Relaxed structures: Pnnm RuAs2(010) on R-3 La4Ti3O12(01-12)

3 cells of RuAs2(010) on 1 of La4Ti3O12(01-12), with [100] along [2-1-10]; the film is strained by +3.2% and +2.2% in the plane and −0.8% along its normal. The learned potential PET-MAD placed the film on the substrate, for up to three pairs of terminations. DFT then relaxed up to 6 Å on each side of the interface, with the rest of the substrate held and the rest of the film rigid, and the same atoms of each slab alone.

The interface (48 As, 16 La, 48 O, 24 Ru and 12 Ti atoms), relaxed in r2SCAN+rVV10:
148
Lattice="5.5496 0 0 0 9.2656 0 0 0 56" pbc="T T F"
O 2.965 5.258 7.09
La 5.33 4.856 7.262
O 1.361 0.367 7.501
O 5.297 7.107 7.651
La 2.85 7.782 7.69
O 4.075 0.509 7.933
O 1.335 3.07 8.003
Ti 0.105 1.399 8.148
O 4.249 3.152 8.531
Ti 2.637 4.25 8.696
O 1.121 5.405 9.16
O 4.034 5.636 9.52
Ti 0.01 7.055 9.523
O 1.633 7.983 9.681
La 2.821 1.066 9.977
O 0.388 1.333 9.956
O 4.3 8.24 10.209
O 2.458 3.683 10.607
La 5.522 3.7 10.725
La 2.779 6.513 11.388
O 0.309 6.502 11.491
O 4.02 1.983 11.88
La 0 9.224 12.1
O 2.409 8.928 12.171
O 1.173 2.216 12.441
Ti 2.775 3.155 12.629
O 4.324 4.556 12.672
O 1.546 4.748 13.192
Ti 0 5.942 13.309
O 4.004 7.135 13.427
O 1.226 7.327 13.947
Ti 2.775 8.729 13.99
O 4.377 0.402 14.178
O 3.141 2.956 14.448
La 0 2.66 14.519
O 1.539 0.622 14.774
La 2.775 5.373 15.226
O 5.229 5.482 15.184
O 3.095 8.063 15.944
La 0 8.172 15.902
O 1.236 3.658 16.355
La 2.775 1.62 16.609
O 5.183 1.324 16.68
O 3.948 3.878 16.95
Ti 0 4.816 17.139
O 1.549 6.218 17.181
O 4.321 6.41 17.702
Ti 2.775 7.604 17.819
O 1.229 8.797 17.936
Ti 0 1.125 18.499
O 4.001 8.989 18.457
O 1.602 2.064 18.688
O 0.377 4.614 18.944
La 2.789 4.363 18.992
O 4.308 2.285 19.264
O 2.419 7.062 19.645
La 5.541 7.079 19.759
La 2.787 0.569 20.426
O 0.304 0.485 20.461
O 4.06 5.333 20.828
La 0.047 3.243 21.07
O 2.523 3.018 21.261
O 1.21 5.403 21.511
Ti 2.802 6.443 21.605
O 4.148 7.99 21.574
O 1.423 7.925 22.119
Ti 0.09 0.042 22.419
O 4.021 1.205 22.606
O 1.378 1.248 22.86
Ti 2.965 2.796 22.996
O 4.486 3.755 23.132
O 3.219 6.316 23.386
La 0.026 5.947 23.489
La 2.905 8.607 23.966
O 5.208 8.448 24.089
O 1.833 3.796 24.221
As 1.546 1.001 26.02
As 1.458 3.845 25.968
As 1.413 6.959 26.111
Ru 5.349 8.768 26.718
Ru 5.27 2.385 26.828
Ru 5.262 5.246 26.787
As 3.468 0.847 27.546
As 3.441 3.882 27.489
As 3.531 7.009 27.472
As 0.622 8.6 28.925
As 0.609 2.383 29.005
As 0.631 5.486 28.954
Ru 2.401 3.924 29.728
Ru 2.463 7.028 29.747
Ru 2.45 0.842 29.78
As 4.202 2.39 30.586
As 4.214 5.476 30.562
As 4.237 8.567 30.563
As 1.475 0.851 32.004
As 1.475 3.94 32.004
As 1.475 7.028 32.004
Ru 5.222 2.384 32.814
Ru 5.222 5.472 32.814
Ru 5.222 8.561 32.814
As 3.417 0.836 33.623
As 3.417 3.924 33.623
As 3.417 7.013 33.623
As 0.646 2.38 35.076
As 0.646 5.469 35.076
As 0.646 8.557 35.076
Ru 2.448 0.836 35.887
Ru 2.448 3.925 35.887
Ru 2.448 7.014 35.887
As 4.255 2.387 36.695
As 4.255 5.476 36.695
As 4.255 8.564 36.695
As 1.475 0.851 38.15
As 1.475 3.94 38.15
As 1.475 7.028 38.15
Ru 5.222 2.384 38.96
Ru 5.222 5.472 38.96
Ru 5.222 8.561 38.96
As 3.417 0.836 39.769
As 3.417 3.924 39.769
As 3.417 7.013 39.769
As 0.646 2.38 41.222
As 0.646 5.469 41.222
As 0.646 8.557 41.222
Ru 2.448 0.836 42.033
Ru 2.448 3.925 42.033
Ru 2.448 7.014 42.033
As 4.255 2.387 42.842
As 4.255 5.476 42.842
As 4.255 8.564 42.842
As 1.456 0.841 44.28
As 1.456 3.93 44.28
As 1.456 7.018 44.28
Ru 5.228 2.385 45.098
Ru 5.228 5.473 45.098
Ru 5.228 8.562 45.098
As 3.418 0.84 45.882
As 3.418 3.928 45.882
As 3.418 7.017 45.882
As 0.682 2.385 47.371
As 0.682 5.474 47.371
As 0.682 8.562 47.371
Ru 2.529 0.838 48.063
Ru 2.529 3.926 48.063
Ru 2.529 7.015 48.063
As 4.244 2.386 48.918
As 4.244 5.475 48.918
As 4.244 8.563 48.918

The strained slab of Pnnm RuAs2(010) alone (48 As and 24 Ru atoms), relaxed in r2SCAN+rVV10:
72
Lattice="5.5496 0 0 0 9.2656 0 0 0 36" pbc="T T F"
As 1.421 0.795 6.441
As 1.421 3.883 6.441
As 1.421 6.972 6.441
Ru 5.274 2.338 7.397
Ru 5.274 5.427 7.397
Ru 5.274 8.515 7.397
As 3.385 0.794 8.036
As 3.385 3.883 8.036
As 3.385 6.972 8.036
As 0.623 2.34 9.532
As 0.623 5.428 9.532
As 0.624 8.517 9.532
Ru 2.432 0.796 10.33
Ru 2.432 3.884 10.33
Ru 2.432 6.973 10.33
As 4.219 2.339 11.136
As 4.219 5.428 11.136
As 4.219 8.516 11.136
As 1.465 0.8 12.58
As 1.465 3.889 12.58
As 1.465 6.977 12.58
Ru 5.211 2.333 13.391
Ru 5.211 5.421 13.391
Ru 5.211 8.51 13.391
As 3.407 0.785 14.2
As 3.407 3.873 14.2
As 3.407 6.962 14.2
As 0.636 2.329 15.652
As 0.636 5.418 15.652
As 0.636 8.506 15.652
Ru 2.438 0.785 16.464
Ru 2.438 3.874 16.464
Ru 2.438 6.963 16.464
As 4.244 2.336 17.272
As 4.244 5.425 17.272
As 4.244 8.513 17.272
As 1.465 0.8 18.727
As 1.465 3.889 18.727
As 1.465 6.977 18.727
Ru 5.211 2.333 19.537
Ru 5.211 5.421 19.537
Ru 5.211 8.51 19.537
As 3.407 0.785 20.346
As 3.407 3.873 20.346
As 3.407 6.962 20.346
As 0.636 2.329 21.799
As 0.636 5.418 21.799
As 0.636 8.506 21.799
Ru 2.438 0.785 22.61
Ru 2.438 3.874 22.61
Ru 2.438 6.963 22.61
As 4.244 2.336 23.419
As 4.244 5.425 23.419
As 4.244 8.513 23.419
As 1.446 0.79 24.857
As 1.446 3.879 24.857
As 1.446 6.967 24.857
Ru 5.218 2.334 25.675
Ru 5.218 5.422 25.675
Ru 5.218 8.511 25.675
As 3.407 0.789 26.459
As 3.407 3.877 26.459
As 3.407 6.966 26.459
As 0.671 2.334 27.948
As 0.671 5.423 27.948
As 0.671 8.511 27.948
Ru 2.519 0.787 28.64
Ru 2.519 3.875 28.64
Ru 2.519 6.964 28.64
As 4.233 2.335 29.495
As 4.233 5.424 29.495
As 4.233 8.512 29.495
